Relaxed point defects in Fe3Al (R-3m)

Each is one defect in a periodic cell, named by the atoms that it adds and removes. Nearby atoms may have rearranged, and its site needn't be the most stable one. Unless it was free, the lattice is the bulk crystal's, which may come from another functional.

One Fe vacancy (Al22Fe65, net moment 157.4 μB), relaxed in r2SCAN:
87
Lattice="8.1652 -7.0713 0 -8.1652 -2.3571 6.7077 -2.0413 -8.2498 -6.7077" pbc="T T T"
Fe 4.155 -14.189 -6.179
Fe 4.102 -11.82 -5.5
Al 6.12 -13.104 -4.729
Al 2.03 -12.955 -4.694
Al -3.962 -9.36 -4.729
Al -0.117 -9.356 -4.727
Fe -0.002 -14.141 -3.694
Fe 4.047 -14.125 -3.667
Fe -2.04 -10.635 -3.666
Fe 2.013 -10.589 -3.715
Fe 0.026 -7.05 -3.664
Fe -2.043 -8.245 -3.102
Fe 2.032 -15.319 -3.001
Fe -0.002 -11.785 -3.006
Fe 4.063 -11.78 -3.012
Fe 2.043 -8.244 -3.012
Fe 0.007 -4.705 -3
Al -0.009 -16.506 -2.004
Al -2.041 -12.964 -2.012
Al 2.035 -12.963 -2.003
Al -4.066 -9.42 -2.038
Al -0.018 -9.413 -2.034
Al 4.077 -9.429 -2.018
Al -2.048 -5.907 -2.04
Al 2.046 -5.893 -2.003
Fe -4.083 -14.15 -1.213
Fe -0.002 -14.145 -1.2
Fe -6.111 -10.602 -1.226
Fe -2.042 -10.608 -1.198
Fe 2.027 -10.598 -1.22
Fe -4.089 -7.071 -1.201
Fe -0.001 -7.063 -1.198
Fe 4.087 -7.071 -1.208
Fe -2.041 -3.547 -1.228
Fe -2.042 -15.303 -0.538
Fe -4.083 -11.79 -0.528
Fe -0.004 -11.786 -0.519
Fe 4.077 -11.784 -0.527
Fe -6.133 -8.256 -0.51
Fe 6.107 -8.266 -0.542
Fe -2.044 -8.246 -0.545
Fe 2.04 -8.243 -0.521
Fe 0.004 -4.699 -0.512
Fe 4.093 -4.72 -0.513
Fe -6.118 -12.968 0.514
Fe -2.044 -12.972 0.517
Fe -8.237 -9.471 0.533
Fe -4.086 -9.432 0.512
Fe -0.003 -9.427 0.517
Fe 4.084 -9.425 0.512
Fe -6.13 -5.896 0.527
Fe -2.041 -5.888 0.508
Fe 2.049 -5.885 0.531
Fe 0.005 -2.271 0.53
Fe -0.025 -14.175 1.219
Fe -6.161 -10.613 1.199
Fe -2.045 -10.616 1.209
Fe 2.043 -10.606 1.2
Fe -4.084 -7.071 1.213
Fe 0.003 -7.063 1.208
Fe 4.12 -7.074 1.214
Fe -2.024 -3.498 1.195
Fe 2.031 -3.496 1.209
Al -4.094 -11.795 1.998
Al 0 -11.794 2.009
Al -6.121 -8.253 2.016
Al -2.037 -8.255 1.993
Al 2.047 -8.246 2.009
Al -4.071 -4.706 1.999
Al 0.001 -4.709 2.01
Fe -2.047 -12.997 2.99
Fe -4.077 -9.436 3.005
Fe 0.002 -9.433 3.029
Fe -6.115 -5.891 3.01
Fe -2.04 -5.896 3.002
Fe -4.055 -2.342 2.989
Fe -2.04 -10.624 3.686
Fe -4.074 -7.078 3.698
Fe 0.001 -7.073 3.69
Fe -6.109 -3.531 3.685
Fe -2.037 -3.54 3.691
Al -2.028 -8.265 4.693
Al -8.156 -4.702 4.702
Al -4.074 -4.717 4.688
Fe -6.115 -5.893 5.498
Fe 0.003 -9.431 5.569
Fe -6.095 -3.545 6.167

One Al vacancy (Al21Fe66, net moment 160.5 μB), relaxed in r2SCAN:
87
Lattice="8.1652 -7.0713 0 -8.1652 -2.3571 6.7077 -2.0413 -8.2498 -6.7077" pbc="T T T"
Fe 4.077 -14.141 -6.215
Fe -2.043 -8.241 -5.492
Al 2.044 -12.958 -4.708
Al 6.121 -12.96 -4.702
Al 0.004 -9.423 -4.7
Fe 0.006 -14.137 -3.7
Fe 4.08 -14.147 -3.704
Fe -2.046 -10.607 -3.67
Fe 2.061 -10.593 -3.718
Fe -0.007 -7.07 -3.686
Fe 2.043 -15.326 -3.01
Fe 0.009 -11.782 -3.019
Fe 4.08 -11.791 -3.018
Fe 2.026 -8.25 -2.997
Fe -2.046 -8.248 -3.009
Fe -0.007 -4.714 -3.006
Al -0.002 -16.503 -2.003
Al 2.046 -12.967 -2.017
Al -2.039 -12.95 -2.004
Al -4.073 -9.442 -2.018
Al -0.018 -9.433 -2.008
Al 4.089 -9.421 -2.038
Al -2.047 -5.891 -2.018
Al 2.025 -5.894 -2.003
Fe -4.089 -14.159 -1.228
Fe 0.004 -14.147 -1.212
Fe -6.125 -10.606 -1.202
Fe 2.047 -10.601 -1.224
Fe -4.084 -7.08 -1.208
Fe -0.011 -7.074 -1.192
Fe 4.074 -7.069 -1.206
Fe -2.049 -3.532 -1.2
Fe -2.044 -10.612 -1.119
Fe -2.041 -15.307 -0.514
Fe -4.107 -11.811 -0.54
Fe 0.026 -11.801 -0.536
Fe 4.075 -11.788 -0.527
Fe -6.116 -8.256 -0.513
Fe 2.028 -8.253 -0.513
Fe -2.048 -8.237 -0.478
Fe 6.113 -8.244 -0.541
Fe -0.011 -4.714 -0.517
Fe 4.069 -4.713 -0.525
Fe -6.129 -12.962 0.513
Fe -2.04 -12.889 0.532
Fe -4.008 -9.481 0.523
Fe -0.087 -9.477 0.528
Fe -8.161 -9.423 0.531
Fe 4.07 -9.429 0.512
Fe -6.116 -5.901 0.516
Fe -2.051 -5.876 0.51
Fe 2.019 -5.899 0.526
Fe -0.01 -2.351 0.521
Fe -4.074 -14.111 1.192
Fe -0.008 -14.108 1.207
Fe -6.083 -10.609 1.226
Fe 1.991 -10.613 1.206
Fe -4.033 -7.111 1.227
Fe -0.068 -7.109 1.238
Fe 4.071 -7.072 1.208
Fe -2.053 -3.54 1.217
Fe 2.034 -3.535 1.201
Al -3.964 -11.724 1.979
Al -0.125 -11.72 1.985
Fe -2.053 -8.333 2.022
Al 2.029 -8.251 2.017
Al -6.132 -8.242 2.016
Al -4.104 -4.716 2
Al -0.007 -4.715 2.014
Al -2.045 -1.182 1.994
Fe -2.045 -13.005 3.04
Fe -4.09 -9.402 3.024
Fe -0.016 -9.397 3.027
Fe -6.162 -5.871 2.994
Fe -2.055 -5.943 2.986
Fe -4.087 -2.363 3.008
Fe -2.05 -10.615 3.604
Fe -4.114 -7.061 3.701
Fe 0.005 -7.057 3.711
Fe -6.129 -3.53 3.696
Fe -2.047 -3.547 3.69
Al -2.055 -8.263 4.611
Al -8.186 -4.699 4.676
Al -4.095 -4.712 4.691
Fe -0.016 -9.418 5.51
Fe -6.144 -5.884 5.49
Fe -6.134 -3.527 6.185
